Relaxed point defects in Ba15Sc16Ir4O45 (P1)

Each is one defect in a periodic cell, named by the atoms that it adds and removes. Nearby atoms may have rearranged, and its site needn't be the most stable one. Unless it was free, the lattice is the bulk crystal's, which may come from another functional.

Sc in place of one O atom (Ba15Ir4O44Sc17, charge +2, atomic moments summing to 0.7 μB), loosely relaxed in r2SCAN:
80
Lattice="-9.9558 0.0025 -0.0055 3.316 -5.7478 -7.9193 1.6648 -8.6122 7.9175" pbc="T T T"
Ba -6.615 -5.727 -7.888
Sc -0.02 -5.797 -6.696
Ba -3.331 -5.781 -5.842
O -5.833 -7.306 -5.325
O -0.777 -7.201 -5.255
O 1.59 -5.772 -5.302
O -5.683 -4.431 -5.323
O -0.84 -4.413 -5.278
Sc -6.667 -5.795 -4.17
Sc -1.67 -8.65 -4.089
Sc -4.967 -8.641 -3.885
Sc -4.877 -3.008 -3.861
Sc -0.012 -5.785 -3.737
O -5.773 -7.076 -2.695
O -5.893 -10.082 -2.63
O -3.287 -8.664 -2.608
O -0.908 -7.239 -2.555
O 1.705 -5.824 -2.609
O -0.835 -4.254 -2.612
O -5.971 -4.236 -2.637
O -3.286 -2.922 -2.615
O -0.854 -10.014 -2.515
Ba 1.553 -8.655 -2.106
Ba -3.277 -5.705 -2.105
Ba -8.332 -2.845 -2.115
Ba -3.411 -11.474 -1.898
Ir 3.305 -11.46 -1.208
Sc -6.664 -5.669 -1.233
Sc -1.689 -2.892 -1.166
Sc -1.694 -8.582 -1.119
Ba -5.153 -8.422 -0.663
O -2.503 -12.983 -0.049
O 2.491 -12.907 0.032
Ba -0.079 -11.572 0.016
O 2.401 -10.104 -0.02
O 2.503 -7.204 -0.02
O -2.507 -7.13 0.003
O -4.941 -5.732 -0.029
Ba -0.014 -5.748 0.031
O -2.51 -4.358 0.034
O -7.487 -4.335 0.002
O -0.007 -2.891 -0.004
O -7.43 -1.488 -0.014
O -2.502 -1.472 0.036
O -5 -0.085 0.023
O -0.006 -8.646 0.081
Ba -4.961 -2.924 0.128
O -5.083 -11.069 0.237
O -2.754 -9.843 0.301
Sc 1.761 -8.681 1.21
Sc -8.301 -2.882 1.171
Ir -3.316 -5.776 1.294
Ir -3.369 -11.524 1.383
Sc -4.371 -9.439 1.792
Ba -6.565 -5.751 2.075
Ba -1.67 -2.939 2.133
Ba 3.186 -11.639 2.157
Ba -1.429 -8.512 2.222
O -6.323 -8.893 2.516
O -1.678 -11.621 2.574
O -4.055 -7.222 2.636
O -1.696 -5.789 2.647
O 0.898 -4.316 2.61
O -6.673 -2.901 2.622
O 0.945 -10.021 2.701
O 1.041 -7.268 2.699
O -4.107 -4.432 2.709
Sc 0.011 -11.529 3.794
O -3.654 -9.664 3.759
Sc 0.06 -5.749 3.81
Sc -5.051 -8.325 4.155
Sc -3.281 -5.728 4.2
Sc 1.611 -8.642 4.266
O 0.722 -10.08 5.35
O -1.542 -5.797 5.324
O -6.655 -8.612 5.413
O 0.805 -7.109 5.366
O -4.162 -7.106 5.5
Ba -1.718 -8.625 5.85
Ir -4.931 -8.72 6.689

Sc in place of one O atom (Ba15Ir4O44Sc17, charge -2, atomic moments summing to 1 μB), loosely relaxed in r2SCAN:
80
Lattice="-9.9558 0.0025 -0.0055 3.316 -5.7478 -7.9193 1.6648 -8.6122 7.9175" pbc="T T T"
Sc 0.009 -5.739 -6.719
Ba -3.321 -5.85 -5.861
O -5.739 -7.208 -5.357
O -0.788 -7.145 -5.297
O 1.631 -5.767 -5.302
O -0.67 -4.308 -5.299
O -5.848 -4.163 -5.28
Sc -1.665 -8.647 -4.162
Sc -6.606 -5.716 -4.185
O -3.241 -4.17 -4.16
Sc -1.654 -2.984 -4.058
Sc -4.972 -8.639 -3.925
Sc 0.008 -5.747 -3.763
Sc -4.849 -2.965 -3.719
O -5.881 -10.108 -2.711
O -3.288 -8.612 -2.669
O -5.853 -7.167 -2.716
O -0.856 -9.979 -2.628
O -0.861 -7.236 -2.63
O 1.719 -5.767 -2.634
O -5.838 -4.367 -2.564
O -0.824 -4.267 -2.561
O -3.277 -2.484 -2.404
Ba 1.592 -8.659 -2.155
Ba -3.288 -5.722 -2.151
Ba -8.271 -2.817 -2.185
Ba -3.354 -11.535 -1.879
Ir 3.213 -11.483 -1.348
Sc -1.667 -8.619 -1.181
Sc -6.638 -5.733 -1.236
Sc -1.652 -2.798 -1.176
Ba -5.083 -8.592 -0.677
O -5.188 -11.426 -0.062
O 2.432 -10.097 -0.063
O 0.052 -8.559 -0.052
O -7.386 -7.258 -0.055
O -4.949 -5.774 -0.064
O -7.5 -4.331 -0.061
Ba -4.946 -2.869 -0.086
O -7.474 -1.483 -0.071
Ba -4.916 -14.211 0.028
O 2.459 -12.891 -0.037
Ba -0.06 -11.53 -0.009
O -2.501 -7.167 -0.037
Ba -0.031 -5.721 -0.04
O -2.531 -4.31 -0.021
O 0.002 -2.888 0.008
O -4.963 -0.046 0.007
O -2.433 -12.989 0.086
O -2.402 -9.997 0.125
O -2.398 -1.395 0.083
Sc -8.293 -2.881 1.117
Sc 1.715 -8.672 1.171
Ir -3.321 -5.773 1.221
Ir -3.185 -11.271 1.587
Sc -4.558 -9.325 1.95
Ba -6.56 -5.775 2.04
Ba 3.302 -11.592 2.066
Ba -1.49 -8.483 2.091
Ba -1.667 -2.894 2.093
O -1.695 -5.737 2.506
O 0.837 -4.245 2.55
O 0.745 -9.984 2.615
O -6.61 -8.763 2.65
O -4.019 -7.291 2.587
O 0.959 -7.211 2.561
O -4.085 -4.368 2.586
O -6.676 -2.939 2.568
Sc 0.017 -5.741 3.713
Sc -3.388 -5.741 4.095
Sc 1.651 -8.614 4.154
Sc -5.118 -8.368 4.203
O -1.639 -5.685 5.114
O 0.698 -7.148 5.239
O 0.913 -10.138 5.293
O -4.25 -9.995 5.287
O -6.704 -8.607 5.537
O -4.058 -7.146 5.532
Ba -1.693 -8.535 5.794
Ir -4.965 -8.637 6.741

Sc in place of one Ba atom (Ba14Ir4O45Sc17, charge +1), loosely relaxed in r2SCAN:
80
Lattice="-9.9558 0.0025 -0.0055 3.316 -5.7478 -7.9193 1.6648 -8.6122 7.9175" pbc="T T T"
Sc -0.009 -5.725 -6.715
Ba -3.348 -5.684 -5.862
O -5.891 -7.298 -5.251
O -0.666 -7.22 -5.325
O 1.586 -5.615 -5.273
O -0.916 -4.442 -5.269
O -5.697 -4.28 -5.319
O -3.372 -8.416 -5.234
Sc -1.609 -8.665 -4.208
Sc -6.652 -5.762 -4.161
Sc -0.021 -5.763 -3.761
Sc -4.984 -2.888 -3.77
Sc -4.926 -8.676 -3.747
O -0.524 -9.876 -2.681
O -3.203 -9.392 -2.711
O -1.177 -7.181 -2.7
O -3.251 -2.927 -2.674
O -5.651 -7.142 -2.569
O 1.715 -5.943 -2.603
O -5.925 -4.339 -2.644
O -0.732 -4.18 -2.627
O -5.802 -10.098 -2.511
Ba 1.773 -8.674 -2.08
Ba -3.344 -5.665 -2.111
Ba -8.264 -2.855 -2.093
Sc -3.792 -11.139 -1.658
Ir 3.34 -11.504 -1.256
Sc -1.667 -8.657 -1.28
Sc -6.631 -5.756 -1.172
Sc -1.651 -2.85 -1.205
O -2.767 -12.695 -0.473
Ba -0.092 -11.532 -0.176
O -2.634 -10.109 -0.146
O -2.543 -7.204 -0.085
O -0.06 -14.268 0.01
O 2.531 -12.921 0.002
O -4.981 -11.157 -0.028
O 2.394 -10.16 -0.006
O -0.058 -8.641 -0.011
Ba -0.04 -5.751 0.043
O -4.958 -5.705 0.013
O -7.454 -4.286 0.033
O -2.502 -4.328 -0.031
O 0.001 -2.858 0.015
Ba -4.987 -2.84 0.004
O -2.528 -1.434 -0.008
O -7.493 -1.343 0.007
O 2.476 -7.195 0.057
Ba -5.011 -8.485 0.198
Ir -3.317 -11.5 1.212
Sc 1.626 -8.682 1.202
Ir -3.303 -5.761 1.23
Sc -8.297 -2.811 1.211
Ba -1.715 -8.616 2.049
Ba 3.348 -11.495 2.094
Ba -1.679 -2.902 2.085
Ba -6.608 -5.727 2.196
O -1.727 -11.472 2.537
O -4.093 -10.162 2.635
O -6.662 -8.565 2.587
O -4.07 -7.162 2.578
O -1.697 -5.719 2.609
O -4.153 -4.429 2.567
O 0.97 -10.069 2.669
O 0.752 -7.339 2.692
O 0.942 -4.291 2.675
Sc 0.01 -11.499 3.743
Sc -4.963 -8.614 3.792
Sc 0.07 -5.766 3.788
Sc -3.285 -5.744 4.106
Sc 1.72 -8.608 4.156
O -6.516 -8.77 5.237
O 0.726 -9.967 5.346
O -4.181 -7.221 5.25
O -1.492 -5.902 5.259
O -4.106 -9.986 5.366
O 1.245 -6.904 5.366
Ba -1.708 -8.613 5.829
Ir -5 -8.565 6.611
Ba -8.275 -8.552 7.794

Ir in place of one O atom (Ba15Ir5O44Sc16, charge +1), loosely relaxed in r2SCAN:
80
Lattice="-9.9558 0.0025 -0.0055 3.316 -5.7478 -7.9193 1.6648 -8.6122 7.9175" pbc="T T T"
O -1.698 -5.788 -7.865
Ba 3.316 -5.756 -7.907
Sc -0.027 -5.772 -6.713
Ba -3.369 -5.695 -5.776
O -5.783 -7.202 -5.351
O -0.772 -7.185 -5.308
O 1.583 -5.729 -5.318
O -0.9 -4.385 -5.303
O -5.817 -4.146 -5.302
Sc -1.663 -8.637 -4.17
Sc -6.657 -5.736 -4.187
Sc -4.971 -8.625 -3.876
Sc -0.013 -5.757 -3.762
Sc -5.001 -2.851 -3.752
O -5.825 -10.14 -2.676
O -3.263 -8.639 -2.679
O -5.835 -7.139 -2.704
O -5.84 -4.351 -2.655
O 1.751 -11.45 -2.642
O -0.796 -9.968 -2.649
O -0.88 -7.221 -2.621
O 1.721 -5.755 -2.64
O -0.841 -4.244 -2.637
O -3.287 -2.926 -2.645
Ba 1.642 -8.648 -2.134
Ba -3.302 -5.736 -2.131
Ba -8.307 -2.856 -2.114
Ba -3.366 -11.534 -2.034
Ir 3.314 -11.512 -1.292
Sc -1.65 -8.628 -1.22
Sc -6.625 -5.733 -1.24
Sc -1.683 -2.899 -1.203
Ba -5.003 -8.593 -0.545
O -4.954 -11.761 -0.051
O -2.481 -10.113 -0.072
O 2.445 -12.908 -0.036
Ba -0.041 -11.521 -0.02
O 2.543 -10.084 -0.027
O 0.048 -8.634 -0.01
O -7.426 -7.206 -0.039
O -2.492 -7.182 -0.045
O -4.933 -5.779 -0.05
Ba -0.004 -5.756 -0.011
O -2.521 -4.386 0.016
O -7.458 -4.311 -0.042
Ba -4.984 -2.889 0.034
O -0.013 -2.909 -0.028
O -2.522 -1.466 -0.006
O -7.453 -1.426 0.027
O -2.443 -12.959 0.109
Sc 1.748 -8.66 1.173
Sc -8.301 -2.873 1.16
Ir -3.414 -11.328 1.298
Ir -3.33 -5.823 1.259
Ba 3.243 -11.603 2.051
Ir -4.511 -9.407 2.137
Ba -1.552 -8.55 2.062
Ba -6.558 -5.772 2.052
Ba -1.68 -2.921 2.082
O -1.794 -11.358 2.597
O 0.919 -10.013 2.636
O 0.975 -7.24 2.611
O -1.725 -5.796 2.612
O -4.119 -4.44 2.619
O 0.835 -4.258 2.577
O -6.685 -2.901 2.576
O -6.542 -8.617 2.724
O -4.128 -7.234 2.679
Sc 0.034 -5.762 3.74
Sc -0.024 -11.48 3.758
Sc 1.635 -8.639 4.171
Sc -5.074 -8.438 4.25
Sc -3.287 -5.724 4.158
O 0.743 -10.096 5.294
O 0.736 -7.151 5.261
O -4.19 -9.991 5.378
O -6.697 -8.582 5.523
O -4.143 -7.103 5.513
Ba -1.663 -8.594 5.84
Ir -4.978 -8.605 6.792

Ir in place of one O atom (Ba15Ir5O44Sc16, charge -1), loosely relaxed in r2SCAN:
80
Lattice="-9.9558 0.0025 -0.0055 3.316 -5.7478 -7.9193 1.6648 -8.6122 7.9175" pbc="T T T"
Sc -0.038 -5.82 -6.742
Ba -3.366 -5.701 -5.828
O -5.797 -7.265 -5.328
O -0.779 -7.161 -5.294
O 1.586 -5.801 -5.316
O -0.934 -4.424 -5.318
O -5.72 -4.321 -5.318
Sc -1.664 -8.602 -4.16
Sc -6.638 -5.767 -4.181
Sc -4.964 -8.634 -3.831
Sc -0.007 -5.769 -3.759
Sc -5.035 -2.859 -3.825
O -5.802 -7.132 -2.669
O -0.77 -4.214 -2.668
O 1.781 -11.42 -2.65
O -5.822 -10.105 -2.632
O -0.833 -9.94 -2.609
O -3.27 -8.618 -2.647
O -0.899 -7.195 -2.6
O 1.726 -5.804 -2.641
O -5.881 -4.335 -2.641
O -3.262 -2.969 -2.65
Ba -8.241 -2.793 -2.184
Ba 1.652 -8.647 -2.093
Ba -3.321 -5.735 -2.133
Ba -3.347 -11.553 -2.026
Ir 3.326 -11.507 -1.291
Sc -1.677 -8.611 -1.188
Sc -6.636 -5.741 -1.233
Sc -1.641 -2.901 -1.229
Ba -4.981 -8.625 -0.339
O 2.436 -12.963 -0.106
O -4.952 -11.797 -0.07
O -2.477 -4.376 -0.051
Ba -4.966 -2.891 -0.085
O -2.389 -12.993 0.017
Ba -0.08 -11.523 -0.008
O -2.542 -10.062 -0.027
O 2.481 -10.106 -0.028
O -0.004 -8.633 0.021
O -7.45 -7.204 -0.019
O -2.53 -7.144 -0.009
O -4.938 -5.735 -0.037
O -7.457 -4.313 -0.046
O 0.014 -2.906 -0.027
O -2.509 -1.491 -0.016
O -7.429 -1.444 -0.016
O -4.981 -0.082 0.021
Ba -0.012 -5.77 0.053
Sc 1.704 -8.675 1.21
Sc -8.276 -2.875 1.154
Ir -3.368 -11.441 1.298
Ir -3.321 -5.713 1.276
Ba 3.132 -11.781 2.021
Ba -1.809 -8.578 2.076
Ba -6.539 -5.745 2.066
Ba -1.652 -2.896 2.072
Ir -4.968 -9.835 2.312
O -1.757 -11.366 2.608
O 0.971 -10.061 2.647
O 0.802 -7.283 2.597
O -1.71 -5.686 2.601
O -4.053 -4.295 2.612
O 0.898 -4.295 2.586
O -6.679 -2.877 2.598
O -6.682 -8.393 2.732
O -4.115 -6.913 2.808
Sc 0.031 -5.76 3.74
Sc -0.026 -11.487 3.755
Sc 1.662 -8.618 4.149
Sc -5.008 -8.336 4.086
Sc -3.267 -5.645 4.188
O 0.756 -10.068 5.304
O 0.806 -7.107 5.259
O -4.034 -9.959 5.351
O -6.625 -8.57 5.462
O -4.045 -7.106 5.532
Ba -1.63 -8.6 5.791
Ir -4.914 -8.63 6.714
Ba -8.23 -8.611 7.875

Ir in place of one O atom (Ba15Ir5O44Sc16, charge -3), loosely relaxed in r2SCAN:
80
Lattice="-9.9558 0.0025 -0.0055 3.316 -5.7478 -7.9193 1.6648 -8.6122 7.9175" pbc="T T T"
Sc 0.02 -5.755 -6.768
Ba -3.337 -5.658 -5.892
O -5.639 -4.4 -5.353
O -3.351 -8.575 -5.318
O -5.821 -7.324 -5.31
O -0.709 -7.174 -5.309
O 1.628 -5.715 -5.348
O -0.862 -4.442 -5.328
Sc -1.648 -8.58 -4.152
Sc -6.609 -5.799 -4.2
Sc -4.968 -8.652 -3.793
Sc 0.044 -5.756 -3.785
Sc -4.899 -3.004 -3.704
O 1.753 -5.922 -2.673
O -5.844 -4.504 -2.675
O -0.598 -4.179 -2.67
O -3.113 -3.151 -2.689
O 1.733 -11.422 -2.64
O -5.866 -10.096 -2.635
O -0.822 -9.931 -2.624
O -3.263 -8.647 -2.647
O -5.794 -7.204 -2.634
O -0.929 -7.165 -2.618
Ba -8.094 -2.735 -2.223
Ba 1.674 -8.664 -2.088
Ba -3.338 -5.795 -2.124
O -5.488 -1.761 -2.112
Ba -3.412 -11.479 -2.006
Ir 3.289 -11.472 -1.274
Sc -1.59 -2.885 -1.257
Sc -1.698 -8.61 -1.189
Sc -6.627 -5.787 -1.239
O -2.392 -12.997 -0.173
O 2.432 -12.911 -0.08
Ba -0.088 -11.536 -0.055
O -4.933 -5.762 -0.052
O -2.42 -4.352 -0.083
O -7.452 -4.297 -0.089
O -5.02 -11.681 0.009
O -2.534 -10.035 -0.014
O 2.514 -10.044 0.032
Ba -5.001 -8.674 0.039
O -0.023 -8.627 -0.028
O 2.442 -7.173 0
O -2.521 -7.133 0
Ba -0.014 -5.739 -0.016
O 0.028 -2.868 -0.011
O -2.485 -1.475 -0.031
O -7.431 -1.426 0.005
O -4.969 -0.041 0.013
Ba -4.919 -2.9 0.081
Sc -8.274 -2.858 1.141
Sc 1.605 -8.613 1.228
Ir -3.313 -5.673 1.241
Ir -3.299 -11.47 1.284
Ba -6.564 -5.628 2.039
Ba 3.292 -11.601 2.069
Ba -1.826 -8.592 2.108
Ba -1.644 -2.873 2.058
O -1.641 -11.473 2.544
O 1.006 -10.068 2.633
O 0.508 -7.344 2.62
O -4.145 -6.928 2.617
O -1.763 -5.607 2.621
O -4.091 -4.292 2.598
O 0.922 -4.335 2.573
O -6.952 -8.124 2.694
Ir -4.477 -9.945 2.947
Sc 0.047 -11.518 3.724
Sc -0.033 -5.75 3.745
Sc -5.34 -8.039 3.956
Sc 1.569 -8.576 4.161
Sc -3.329 -5.683 4.152
O 0.671 -10.031 5.28
O 0.759 -7.067 5.288
O -4.036 -7.168 5.438
O -6.708 -8.604 5.476
Ba -1.75 -8.664 5.765
Ir -4.883 -8.71 6.643
Ba -8.22 -8.552 7.843

Ir in place of one O atom (Ba15Ir5O44Sc16, charge +2, atomic moments summing to 1 μB), loosely relaxed in r2SCAN:
80
Lattice="-9.9558 0.0025 -0.0055 3.316 -5.7478 -7.9193 1.6648 -8.6122 7.9175" pbc="T T T"
O -1.711 -5.784 -7.864
Ba 3.304 -5.754 -7.908
Sc -0.029 -5.774 -6.711
Ba -3.356 -5.715 -5.761
O -5.779 -7.19 -5.357
O -0.775 -7.182 -5.307
O 1.581 -5.727 -5.32
O -0.906 -4.379 -5.305
O -5.812 -4.115 -5.312
Sc -1.66 -8.639 -4.169
Sc -6.664 -5.737 -4.188
Sc -4.972 -8.623 -3.887
Sc -0.015 -5.754 -3.759
Sc -4.995 -2.861 -3.711
O -5.824 -10.143 -2.682
O -3.262 -8.641 -2.682
O -5.839 -7.136 -2.713
O -5.84 -4.354 -2.661
O 1.755 -11.452 -2.629
O -0.795 -9.97 -2.649
O -0.879 -7.221 -2.616
O 1.721 -5.751 -2.641
O -0.845 -4.241 -2.635
O -3.285 -2.925 -2.646
Ba -3.382 -11.512 -2.068
Ba 1.642 -8.645 -2.133
Ba -3.293 -5.736 -2.129
Ba -8.318 -2.862 -2.116
Ir 3.315 -11.507 -1.292
Sc -1.643 -8.627 -1.223
Sc -6.63 -5.731 -1.239
Sc -1.685 -2.904 -1.193
Ba -5.02 -8.583 -0.585
O -2.486 -10.127 -0.078
O 2.452 -12.908 -0.035
O -4.951 -11.737 -0.049
Ba -0.024 -11.514 -0.025
O 2.548 -10.089 -0.03
O 0.047 -8.638 -0.006
O -7.424 -7.207 -0.04
O -2.501 -7.199 -0.039
O -4.932 -5.792 -0.049
Ba -0.002 -5.758 -0.014
O -2.527 -4.396 0.035
O -7.454 -4.305 -0.044
O -0.015 -2.906 -0.026
O -2.528 -1.469 -0.004
O -7.453 -1.413 0.024
O -2.454 -12.948 0.119
Ba -4.98 -2.898 0.072
Sc 1.75 -8.663 1.164
Sc -8.302 -2.869 1.157
Ir -3.425 -11.318 1.293
Ir -3.33 -5.845 1.26
Ba 3.221 -11.608 2.054
Ir -4.512 -9.424 2.108
Ba -1.525 -8.546 2.07
Ba -6.565 -5.767 2.051
Ba -1.677 -2.924 2.09
O -1.826 -11.345 2.592
O 0.924 -10.012 2.644
O 1.009 -7.243 2.619
O -1.725 -5.813 2.616
O -4.118 -4.456 2.619
O 0.836 -4.256 2.573
O -6.682 -2.895 2.572
O -6.491 -8.668 2.702
O -4.124 -7.272 2.668
Sc 0.04 -5.762 3.736
Sc -0.018 -11.481 3.764
Sc 1.625 -8.64 4.18
Sc -3.278 -5.719 4.162
Sc -5.065 -8.439 4.255
O 0.742 -10.097 5.302
O 0.729 -7.152 5.265
O -4.194 -9.971 5.383
O -6.691 -8.559 5.508
O -4.16 -7.094 5.507
Ba -1.655 -8.591 5.843
Ir -4.991 -8.584 6.799

Ir in place of one O atom (Ba15Ir5O44Sc16, charge -2, atomic moments summing to 0.9 μB), loosely relaxed in r2SCAN:
80
Lattice="-9.9558 0.0025 -0.0055 3.316 -5.7478 -7.9193 1.6648 -8.6122 7.9175" pbc="T T T"
Sc 0.012 -5.763 -6.764
Ba -3.325 -5.675 -5.877
O -3.355 -8.569 -5.315
O -5.826 -7.32 -5.305
O -0.723 -7.161 -5.307
O 1.627 -5.72 -5.349
O -5.627 -4.399 -5.342
O -0.853 -4.427 -5.33
Sc -1.65 -8.576 -4.155
Sc -6.613 -5.798 -4.194
Sc -4.97 -8.648 -3.792
Sc 0.039 -5.755 -3.782
Sc -4.894 -3.017 -3.692
O 1.751 -5.901 -2.668
O -5.845 -4.486 -2.66
O -0.625 -4.182 -2.67
O -3.134 -3.123 -2.671
O 1.734 -11.434 -2.629
O -5.861 -10.095 -2.631
O -0.826 -9.937 -2.63
O -3.265 -8.652 -2.642
O -5.795 -7.197 -2.626
O -0.921 -7.173 -2.612
Ba -8.127 -2.763 -2.204
O -5.554 -1.694 -2.179
Ba -3.384 -11.511 -2.052
Ba 1.671 -8.658 -2.08
Ba -3.333 -5.794 -2.119
Ir 3.297 -11.471 -1.275
Sc -1.694 -8.616 -1.192
Sc -6.628 -5.783 -1.231
Sc -1.6 -2.889 -1.245
O -2.395 -12.964 -0.148
O 2.448 -12.923 -0.083
Ba -0.074 -11.53 -0.05
O -2.428 -4.363 -0.071
O -7.45 -4.294 -0.078
O -4.978 -11.684 -0.041
O -2.542 -10.06 -0.039
O 2.521 -10.042 0.035
Ba -4.997 -8.675 -0.027
O -0.023 -8.642 -0.009
O 2.444 -7.169 0.012
O -2.529 -7.144 0.004
O -4.938 -5.759 -0.044
Ba -0.018 -5.74 -0.004
Ba -4.929 -2.895 0.041
O 0.029 -2.869 -0.016
O -2.495 -1.477 -0.03
O -7.429 -1.42 0.006
O -4.974 -0.035 0.005
Sc -8.277 -2.853 1.15
Sc 1.62 -8.607 1.237
Ir -3.322 -5.678 1.25
Ir -3.296 -11.487 1.261
Ba 3.267 -11.62 2.045
Ba -6.566 -5.613 2.043
Ba -1.812 -8.583 2.096
Ba -1.646 -2.873 2.062
O -1.649 -11.475 2.547
O 1.033 -10.072 2.648
O 0.511 -7.353 2.63
O -1.762 -5.616 2.625
O -4.086 -4.282 2.594
O 0.923 -4.336 2.577
O -6.937 -8.086 2.737
O -4.179 -6.897 2.658
Ir -4.463 -9.999 2.888
Sc 0.045 -11.514 3.731
Sc -0.029 -5.748 3.747
Sc -5.275 -8.123 3.932
Sc 1.566 -8.578 4.169
Sc -3.307 -5.666 4.155
O 0.673 -10.032 5.292
O 0.775 -7.063 5.292
O -4.081 -7.152 5.421
O -6.682 -8.62 5.455
Ba -1.737 -8.646 5.766
Ir -4.899 -8.689 6.653
Ba -8.225 -8.564 7.846

Ir in place of one Ba atom (Ba14Ir5O45Sc16, charge +1, atomic moments summing to 1.9 μB), loosely relaxed in r2SCAN:
80
Lattice="-9.9558 0.0025 -0.0055 3.316 -5.7478 -7.9193 1.6648 -8.6122 7.9175" pbc="T T T"
O -1.686 -5.751 -7.911
Sc 0.008 -5.73 -6.721
Ba -3.302 -5.733 -5.775
O -3.37 -8.574 -5.311
O -5.783 -7.214 -5.294
O -0.734 -7.161 -5.316
O 1.599 -5.675 -5.285
O -0.841 -4.365 -5.296
O -5.772 -4.209 -5.319
Sc -1.606 -8.62 -4.202
Sc -6.653 -5.737 -4.156
Sc -4.991 -8.58 -3.852
Sc 0.001 -5.734 -3.753
Sc -4.998 -2.866 -3.775
O -0.663 -9.862 -2.676
O -3.239 -8.695 -2.692
O -3.278 -2.881 -2.664
O 1.743 -11.445 -2.589
O -5.702 -10.213 -2.603
O -5.817 -7.157 -2.627
O -0.96 -7.168 -2.621
O 1.716 -5.799 -2.597
O -5.864 -4.346 -2.643
O -0.835 -4.236 -2.629
Ba 1.73 -8.642 -2.078
Ba -3.343 -5.741 -2.085
Ba -8.295 -2.867 -2.121
Ir -3.896 -10.313 -1.648
Ir 3.313 -11.528 -1.283
Sc -1.629 -8.608 -1.264
Sc -6.638 -5.742 -1.175
Sc -1.665 -2.873 -1.21
O -4.783 -11.485 -0.317
Ba -0.086 -11.572 -0.158
O -2.539 -10.221 -0.161
O 2.497 -12.882 -0.001
O 2.573 -10.078 0.009
O -0.026 -8.662 -0.001
O -2.531 -7.221 -0.007
O -4.961 -5.709 0.021
Ba -0.025 -5.741 0.009
O -2.5 -4.351 -0.013
O -7.474 -4.302 0.017
Ba -4.987 -2.859 0.013
O -0.004 -2.868 -0.01
O -7.454 -1.402 -0.018
O -2.499 -1.434 -0.009
O 2.477 -7.174 0.053
O -2.404 -13.01 0.172
Ba -5.065 -8.394 0.4
Ir -3.32 -11.519 1.21
Sc 1.634 -8.658 1.214
Sc -8.299 -2.822 1.162
Ir -3.316 -5.756 1.267
Ba 3.327 -11.503 2.073
Ba -1.689 -8.606 2.084
Ba -1.671 -2.882 2.082
Ba -6.656 -5.673 2.26
O -1.787 -11.456 2.569
O -4.131 -10.104 2.559
O 0.863 -10.003 2.646
O 0.829 -7.242 2.603
O -4.135 -7.104 2.647
O -4.125 -4.381 2.58
O -6.697 -8.596 2.652
O -1.745 -5.78 2.65
O 0.811 -4.226 2.658
Sc 0 -5.795 3.747
Sc 0.001 -11.486 3.755
Sc -5.007 -8.578 3.864
Sc 1.666 -8.601 4.172
Sc -3.344 -5.723 4.164
O 0.81 -10.101 5.304
O -4.193 -9.971 5.307
O -6.574 -8.688 5.322
O -4.107 -7.249 5.322
O 0.65 -7.196 5.292
Ba -1.674 -8.624 5.821
Ir -4.976 -8.595 6.656
Ba -8.187 -8.526 7.711
